Relaxed structures from a DFT study of PCl3 adsorbed on bare TiN(100)

They can include metastable forms and reference structures, such as a clean host or a free molecule. Learned potentials proposed many of the starting structures, and made any amorphous part.

A slab (Cl3N52PTi52), relaxed in r2SCAN+rVV10 with the first 52 atoms held:
108
Lattice="10.77 0 0 0 10.77 0 0 0 27" pbc="T T F"
N 0 0 5
Ti 2.071 0.414 5
N 4.142 0.828 5
Ti 6.213 1.243 5
N 8.285 1.657 5
Ti 10.356 2.071 5
N 1.657 2.485 5
Ti 3.728 2.9 5
N 5.799 3.314 5
Ti 7.87 3.728 5
N 9.941 4.142 5
Ti 1.243 4.557 5
N 3.314 4.971 5
Ti 5.385 5.385 5
N 7.456 5.799 5
Ti 9.527 6.213 5
N 0.828 6.628 5
Ti 2.9 7.042 5
N 4.971 7.456 5
Ti 7.042 7.87 5
N 9.113 8.285 5
Ti 0.414 8.699 5
N 2.485 9.113 5
Ti 4.557 9.527 5
N 6.628 9.941 5
Ti 8.699 10.356 5
Ti 0 0 7.112
N 2.071 0.414 7.112
Ti 4.142 0.828 7.112
N 6.213 1.243 7.112
Ti 8.285 1.657 7.112
N 10.356 2.071 7.112
Ti 1.657 2.485 7.112
N 3.728 2.9 7.112
Ti 5.799 3.314 7.112
N 7.87 3.728 7.112
Ti 9.941 4.142 7.112
N 1.243 4.557 7.112
Ti 3.314 4.971 7.112
N 5.385 5.385 7.112
Ti 7.456 5.799 7.112
N 9.527 6.213 7.112
Ti 0.828 6.628 7.112
N 2.9 7.042 7.112
Ti 4.971 7.456 7.112
N 7.042 7.87 7.112
Ti 9.113 8.285 7.112
N 0.414 8.699 7.112
Ti 2.485 9.113 7.112
N 4.557 9.527 7.112
Ti 6.628 9.941 7.112
N 8.699 10.356 7.112
Ti 2.063 0.412 9.231
N 4.142 0.827 9.242
Ti 6.216 1.236 9.228
N 8.285 1.658 9.242
Ti 10.359 2.054 9.231
N 1.655 2.483 9.241
Ti 3.728 2.899 9.226
N 5.801 3.314 9.241
Ti 7.866 3.755 9.217
N 9.938 4.143 9.242
Ti 1.237 4.552 9.219
N 3.317 4.972 9.24
Ti 5.408 5.391 9.222
Ti 9.501 6.229 9.227
N 0.822 6.628 9.244
Ti 2.901 7.043 9.22
N 4.975 7.459 9.245
Ti 7.062 7.86 9.235
N 9.113 8.285 9.233
Ti 0.393 8.705 9.232
N 2.485 9.112 9.242
Ti 4.572 9.531 9.23
N 6.631 9.937 9.25
Ti 8.702 10.331 9.22
N 10.768 10.767 9.249
N 7.456 5.802 9.27
Ti 4.144 0.826 11.236
Ti 8.287 1.655 11.227
Ti 1.652 2.486 11.237
Ti 5.805 3.317 11.235
Ti 9.933 4.145 11.234
Ti 3.31 4.972 11.228
Ti 0.835 6.623 11.23
Ti 4.975 7.456 11.239
Ti 2.486 9.11 11.233
Ti 10.767 0.001 11.311
N 7.872 3.717 11.333
N 5.368 5.381 11.332
N 9.542 6.21 11.342
N 7.034 7.868 11.309
Ti 9.118 8.277 11.338
N 0.429 8.688 11.344
Ti 6.626 9.952 11.303
N 8.695 10.372 11.272
N 2.076 0.415 11.377
N 6.214 1.251 11.369
N 10.352 2.077 11.367
N 3.727 2.901 11.374
N 1.242 4.555 11.374
N 2.9 7.039 11.374
N 4.553 9.527 11.376
Ti 7.454 5.801 11.459
Cl 7.42 5.828 13.809
P 8.996 8.722 13.923
Cl 7.109 9.764 13.919
Cl 10.339 10.455 13.916

A slab (Cl3N52PTi52), relaxed in r2SCAN+rVV10 with the first 52 atoms held:
108
Lattice="10.77 0 0 0 10.77 0 0 0 27" pbc="T T F"
N 0 0 5
Ti 2.071 0.414 5
N 4.142 0.828 5
Ti 6.213 1.243 5
N 8.285 1.657 5
Ti 10.356 2.071 5
N 1.657 2.485 5
Ti 3.728 2.9 5
N 5.799 3.314 5
Ti 7.87 3.728 5
N 9.941 4.142 5
Ti 1.243 4.557 5
N 3.314 4.971 5
Ti 5.385 5.385 5
N 7.456 5.799 5
Ti 9.527 6.213 5
N 0.828 6.628 5
Ti 2.9 7.042 5
N 4.971 7.456 5
Ti 7.042 7.87 5
N 9.113 8.285 5
Ti 0.414 8.699 5
N 2.485 9.113 5
Ti 4.557 9.527 5
N 6.628 9.941 5
Ti 8.699 10.356 5
Ti 0 0 7.112
N 2.071 0.414 7.112
Ti 4.142 0.828 7.112
N 6.213 1.243 7.112
Ti 8.285 1.657 7.112
N 10.356 2.071 7.112
Ti 1.657 2.485 7.112
N 3.728 2.9 7.112
Ti 5.799 3.314 7.112
N 7.87 3.728 7.112
Ti 9.941 4.142 7.112
N 1.243 4.557 7.112
Ti 3.314 4.971 7.112
N 5.385 5.385 7.112
Ti 7.456 5.799 7.112
N 9.527 6.213 7.112
Ti 0.828 6.628 7.112
N 2.9 7.042 7.112
Ti 4.971 7.456 7.112
N 7.042 7.87 7.112
Ti 9.113 8.285 7.112
N 0.414 8.699 7.112
Ti 2.485 9.113 7.112
N 4.557 9.527 7.112
Ti 6.628 9.941 7.112
N 8.699 10.356 7.112
Ti 2.067 0.419 9.206
N 4.146 0.829 9.238
Ti 6.245 1.218 9.234
Ti 10.342 2.038 9.224
N 1.655 2.483 9.235
Ti 3.734 2.912 9.216
N 5.802 3.308 9.238
Ti 7.869 3.7 9.209
N 9.943 4.143 9.234
Ti 1.256 4.551 9.213
N 3.315 4.971 9.23
Ti 5.374 5.392 9.214
N 7.454 5.802 9.236
Ti 9.525 6.239 9.212
N 0.827 6.631 9.234
Ti 2.897 7.03 9.214
N 4.977 7.459 9.236
Ti 7.06 7.913 9.231
Ti 0.383 8.715 9.223
N 2.488 9.113 9.234
Ti 4.587 9.527 9.205
N 8.288 1.653 9.264
N 9.11 8.289 9.26
N 6.638 9.947 9.298
Ti 8.694 10.355 9.347
N 10.758 10.764 9.258
Ti 4.128 0.843 11.229
Ti 1.665 2.503 11.225
Ti 5.78 3.32 11.227
Ti 9.954 4.158 11.221
Ti 3.312 4.974 11.229
Ti 7.447 5.778 11.219
Ti 0.842 6.629 11.226
Ti 4.974 7.439 11.23
Ti 2.506 9.099 11.216
Ti 0.11 0.013 11.327
N 6.196 1.262 11.329
N 10.384 2.097 11.31
N 7.855 3.768 11.302
N 9.533 6.174 11.311
N 7.03 7.85 11.328
N 0.448 8.682 11.306
N 4.517 9.517 11.298
N 2.087 0.42 11.379
Ti 8.27 1.785 11.379
N 3.729 2.909 11.37
N 1.251 4.555 11.366
N 5.378 5.387 11.367
N 2.899 7.037 11.367
Ti 9.129 8.16 11.366
Ti 6.476 9.925 11.493
N 8.689 10.355 11.583
P 9.285 10.457 13.201
Cl 8.378 2.094 13.776
Cl 9.378 7.977 13.779
Cl 6.146 9.854 13.795

A slab (Cl3N52PTi52), relaxed in r2SCAN+rVV10 with the first 52 atoms held:
108
Lattice="10.77 0 0 0 10.77 0 0 0 27" pbc="T T F"
N 0 0 5
Ti 2.071 0.414 5
N 4.142 0.828 5
Ti 6.213 1.243 5
N 8.285 1.657 5
Ti 10.356 2.071 5
N 1.657 2.485 5
Ti 3.728 2.9 5
N 5.799 3.314 5
Ti 7.87 3.728 5
N 9.941 4.142 5
Ti 1.243 4.557 5
N 3.314 4.971 5
Ti 5.385 5.385 5
N 7.456 5.799 5
Ti 9.527 6.213 5
N 0.828 6.628 5
Ti 2.9 7.042 5
N 4.971 7.456 5
Ti 7.042 7.87 5
N 9.113 8.285 5
Ti 0.414 8.699 5
N 2.485 9.113 5
Ti 4.557 9.527 5
N 6.628 9.941 5
Ti 8.699 10.356 5
Ti 0 0 7.112
N 2.071 0.414 7.112
Ti 4.142 0.828 7.112
N 6.213 1.243 7.112
Ti 8.285 1.657 7.112
N 10.356 2.071 7.112
Ti 1.657 2.485 7.112
N 3.728 2.9 7.112
Ti 5.799 3.314 7.112
N 7.87 3.728 7.112
Ti 9.941 4.142 7.112
N 1.243 4.557 7.112
Ti 3.314 4.971 7.112
N 5.385 5.385 7.112
Ti 7.456 5.799 7.112
N 9.527 6.213 7.112
Ti 0.828 6.628 7.112
N 2.9 7.042 7.112
Ti 4.971 7.456 7.112
N 7.042 7.87 7.112
Ti 9.113 8.285 7.112
N 0.414 8.699 7.112
Ti 2.485 9.113 7.112
N 4.557 9.527 7.112
Ti 6.628 9.941 7.112
N 8.699 10.356 7.112
Ti 2.074 0.39 9.22
N 4.14 0.825 9.249
Ti 6.205 1.24 9.231
N 8.284 1.655 9.242
Ti 10.358 2.064 9.228
N 1.657 2.486 9.242
Ti 3.731 2.882 9.231
N 5.797 3.311 9.241
Ti 7.87 3.727 9.226
N 9.943 4.142 9.241
Ti 1.238 4.584 9.217
N 3.311 4.971 9.242
Ti 5.38 5.38 9.219
N 7.46 5.801 9.24
Ti 9.55 6.22 9.221
Ti 2.873 7.057 9.227
N 4.965 7.456 9.244
Ti 7.043 7.871 9.22
N 9.118 8.287 9.245
Ti 0.434 8.689 9.235
N 2.485 9.113 9.233
Ti 4.536 9.534 9.232
N 6.627 9.94 9.242
Ti 8.714 10.36 9.23
N 0.004 10.765 9.25
N 0.829 6.631 9.27
Ti 8.286 1.655 11.237
Ti 1.659 2.484 11.227
Ti 5.794 3.314 11.237
Ti 9.948 4.146 11.235
Ti 3.305 4.973 11.234
Ti 7.452 5.8 11.228
Ti 4.977 7.451 11.23
Ti 9.117 8.284 11.239
Ti 6.629 9.938 11.233
Ti 10.768 0.01 11.304
N 2.067 0.43 11.272
Ti 4.139 0.828 11.311
N 1.245 4.545 11.332
N 9.51 6.209 11.332
N 2.914 7.038 11.343
N 0.406 8.696 11.31
Ti 2.49 9.104 11.337
N 4.572 9.516 11.343
N 6.219 1.243 11.377
N 10.356 2.079 11.369
N 3.724 2.905 11.368
N 7.869 3.729 11.374
N 5.385 5.383 11.374
N 7.042 7.867 11.374
N 8.696 10.355 11.376
Ti 0.826 6.629 11.459
Cl 0.789 6.648 13.808
Cl 3.712 0.507 13.918
P 2.369 9.548 13.922
Cl 0.484 10.592 13.919

A slab (Cl3N52PTi52), relaxed in rev-vdW-DF2 with the first 52 atoms held:
108
Lattice="10.7851 0 0 0 10.7851 0 0 0 27.0378" pbc="T T F"
N 0 0 5.007
Ti 2.074 0.415 5.007
N 4.148 0.829 5.007
Ti 6.222 1.245 5.007
N 8.297 1.659 5.007
Ti 10.37 2.074 5.007
N 1.659 2.489 5.007
Ti 3.733 2.904 5.007
N 5.807 3.319 5.007
Ti 7.881 3.733 5.007
N 9.955 4.148 5.007
Ti 1.245 4.563 5.007
N 3.319 4.978 5.007
Ti 5.393 5.393 5.007
N 7.466 5.807 5.007
Ti 9.54 6.222 5.007
N 0.829 6.637 5.007
Ti 2.904 7.052 5.007
N 4.978 7.466 5.007
Ti 7.052 7.881 5.007
N 9.126 8.297 5.007
Ti 0.415 8.711 5.007
N 2.489 9.126 5.007
Ti 4.563 9.54 5.007
N 6.637 9.955 5.007
Ti 8.711 10.37 5.007
Ti 0 0 7.122
N 2.074 0.415 7.122
Ti 4.148 0.829 7.122
N 6.222 1.245 7.122
Ti 8.297 1.659 7.122
N 10.37 2.074 7.122
Ti 1.659 2.489 7.122
N 3.733 2.904 7.122
Ti 5.807 3.319 7.122
N 7.881 3.733 7.122
Ti 9.955 4.148 7.122
N 1.245 4.563 7.122
Ti 3.319 4.978 7.122
N 5.393 5.393 7.122
Ti 7.466 5.807 7.122
N 9.54 6.222 7.122
Ti 0.829 6.637 7.122
N 2.904 7.052 7.122
Ti 4.978 7.466 7.122
N 7.052 7.881 7.122
Ti 9.126 8.297 7.122
N 0.415 8.711 7.122
Ti 2.489 9.126 7.122
N 4.563 9.54 7.122
Ti 6.637 9.955 7.122
N 8.711 10.37 7.122
Ti 2.064 0.412 9.24
Ti 6.225 1.236 9.236
Ti 10.374 2.056 9.24
Ti 3.733 2.902 9.234
Ti 7.877 3.76 9.227
Ti 1.24 4.558 9.227
Ti 5.416 5.399 9.232
Ti 9.514 6.237 9.236
Ti 2.905 7.052 9.228
Ti 7.072 7.872 9.243
N 9.125 8.296 9.242
Ti 0.394 8.718 9.241
Ti 4.578 9.545 9.238
Ti 8.715 10.347 9.232
N 4.147 0.828 9.255
N 8.296 1.66 9.255
N 1.658 2.486 9.255
N 5.809 3.318 9.255
N 9.952 4.148 9.255
N 3.322 4.979 9.252
N 7.467 5.81 9.281
N 0.824 6.637 9.257
N 4.982 7.469 9.258
N 2.488 9.125 9.255
N 6.641 9.951 9.26
N 10.783 10.781 9.261
Ti 4.149 0.827 11.25
Ti 8.298 1.658 11.241
Ti 5.812 3.321 11.249
Ti 9.948 4.15 11.247
Ti 3.316 4.979 11.241
Ti 0.836 6.631 11.243
Ti 2.49 9.122 11.247
Ti 1.655 2.489 11.251
Ti 4.981 7.467 11.252
N 7.043 7.881 11.324
Ti 9.131 8.289 11.34
Ti 6.635 9.965 11.317
N 8.707 10.385 11.292
Ti 10.781 10.784 11.328
N 2.079 0.415 11.392
N 6.222 1.253 11.383
N 10.366 2.079 11.382
N 3.732 2.905 11.389
N 7.884 3.723 11.352
N 1.244 4.561 11.389
N 5.377 5.388 11.351
N 9.556 6.218 11.357
N 2.904 7.048 11.388
N 0.429 8.699 11.36
N 4.56 9.54 11.389
Ti 7.465 5.809 11.465
Cl 7.455 5.875 13.825
P 8.994 8.703 13.93
Cl 7.098 9.777 13.93
Cl 10.365 10.457 13.929

A slab (Cl3N52PTi52), relaxed in vdW-DF2 with the first 52 atoms held:
108
Lattice="11.0371 0 0 0 11.0371 0 0 0 27.6696" pbc="T T F"
N 0 0 5.124
Ti 2.122 0.424 5.124
N 4.245 0.849 5.124
Ti 6.367 1.274 5.124
N 8.491 1.698 5.124
Ti 10.613 2.122 5.124
N 1.698 2.547 5.124
Ti 3.821 2.972 5.124
N 5.943 3.396 5.124
Ti 8.065 3.821 5.124
N 10.188 4.245 5.124
Ti 1.274 4.67 5.124
N 3.396 5.094 5.124
Ti 5.519 5.519 5.124
N 7.641 5.943 5.124
Ti 9.763 6.367 5.124
N 0.849 6.792 5.124
Ti 2.972 7.217 5.124
N 5.094 7.641 5.124
Ti 7.217 8.065 5.124
N 9.339 8.491 5.124
Ti 0.424 8.915 5.124
N 2.547 9.339 5.124
Ti 4.67 9.763 5.124
N 6.792 10.188 5.124
Ti 8.915 10.613 5.124
Ti 0 0 7.288
N 2.122 0.424 7.288
Ti 4.245 0.849 7.288
N 6.367 1.274 7.288
Ti 8.491 1.698 7.288
N 10.613 2.122 7.288
Ti 1.698 2.547 7.288
N 3.821 2.972 7.288
Ti 5.943 3.396 7.288
N 8.065 3.821 7.288
Ti 10.188 4.245 7.288
N 1.274 4.67 7.288
Ti 3.396 5.094 7.288
N 5.519 5.519 7.288
Ti 7.641 5.943 7.288
N 9.763 6.367 7.288
Ti 0.849 6.792 7.288
N 2.972 7.217 7.288
Ti 5.094 7.641 7.288
N 7.217 8.065 7.288
Ti 9.339 8.491 7.288
N 0.424 8.915 7.288
Ti 2.547 9.339 7.288
N 4.67 9.763 7.288
Ti 6.792 10.188 7.288
N 8.915 10.613 7.288
Ti 8.059 3.858 9.447
Ti 1.266 4.664 9.443
Ti 2.973 7.216 9.444
Ti 2.11 0.421 9.459
N 4.245 0.848 9.482
Ti 6.372 1.264 9.455
N 8.491 1.699 9.48
Ti 10.617 2.097 9.459
N 1.696 2.545 9.48
Ti 3.82 2.971 9.45
N 5.945 3.395 9.479
N 10.185 4.246 9.481
N 3.4 5.096 9.479
Ti 5.551 5.527 9.453
N 7.641 5.947 9.499
Ti 9.726 6.39 9.462
N 0.842 6.792 9.485
N 5.099 7.645 9.483
Ti 7.244 8.051 9.477
N 9.338 8.49 9.468
Ti 0.394 8.925 9.465
N 2.547 9.337 9.481
Ti 4.692 9.769 9.458
N 6.796 10.184 9.487
Ti 8.918 10.579 9.463
N 11.035 11.033 9.486
Ti 4.24 0.847 11.518
Ti 8.495 1.7 11.504
Ti 1.693 2.552 11.519
Ti 5.947 3.394 11.515
Ti 10.18 4.249 11.513
Ti 3.393 5.095 11.509
Ti 0.859 6.786 11.511
Ti 5.097 7.641 11.518
Ti 2.551 9.333 11.513
N 8.911 10.633 11.546
Ti 0.003 0.003 11.604
N 2.128 0.426 11.645
N 6.367 1.283 11.638
N 10.609 2.13 11.636
N 3.819 2.973 11.642
N 8.067 3.812 11.605
N 1.274 4.668 11.643
N 5.503 5.513 11.607
N 9.777 6.364 11.619
N 2.971 7.212 11.642
N 7.207 8.058 11.585
Ti 9.343 8.48 11.643
N 0.44 8.902 11.613
N 4.665 9.763 11.645
Ti 6.782 10.208 11.596
Ti 7.635 5.936 11.783
Cl 7.624 5.953 14.171
P 9.212 8.922 14.295
Cl 7.255 10.027 14.282
Cl 10.645 10.703 14.285
